Computed properties of WInOBr4 (C2/m)

WInOBr4 was built from WTlOBr4 (C2/m; itself a constructed crystal) by replacing Tl by In.

Method
VASP relaxed the cell in rev-vdW-DF2, with PBE PAW potentials (O, Br, In_d, W_sv), a 520 eV cutoff, Gaussian smearing of 0.1 eV.

Computing times, on virtual CPUs of a shared Intel Xeon server
Method | k-points | One run
rev-vdW-DF2 (VASP) | 10×10×5 | 3.5 min on 12 CPUs
One run is the wall time to compute the 7-atom cell from scratch, at fixed geometry with those k-points, plus any analysis of its bands, orbitals and charges, which differs between methods.

The formation energy's elemental references include the Br2 molecule. The density of states is a broadened average over interpolated bands, and can be 20% or more from the value at the Fermi level itself.

Structure
data_WInOBr4
_symmetry_space_group_name_H-M 'C2/m'
_symmetry_Int_Tables_number 12
_cell_length_a 12.937
_cell_length_b 3.808
_cell_length_c 7.72
_cell_angle_alpha 90
_cell_angle_beta 108.08
_cell_angle_gamma 90
loop_
_atom_site_label
_atom_site_fract_x
_atom_site_fract_y
_atom_site_fract_z
O1 0 0 0.5
Br1 0.3538 0 0.1918
Br2 0.6409 0 0.3352
W1 0 0.5 0.5
In1 0 0 0

Properties
Property | rev-vdW-DF2
Formation energy (eV/atom) | −1.117
Volume per atom (Å³) | 25.82
Density of states at E_F (states/eV per atom) | 0.83

It has no band gap in rev-vdW-DF2, and the states at the Fermi level are mainly W d and Br p. The hybrid HSE06 in the program VASP has no result, as it failed a test of convergence.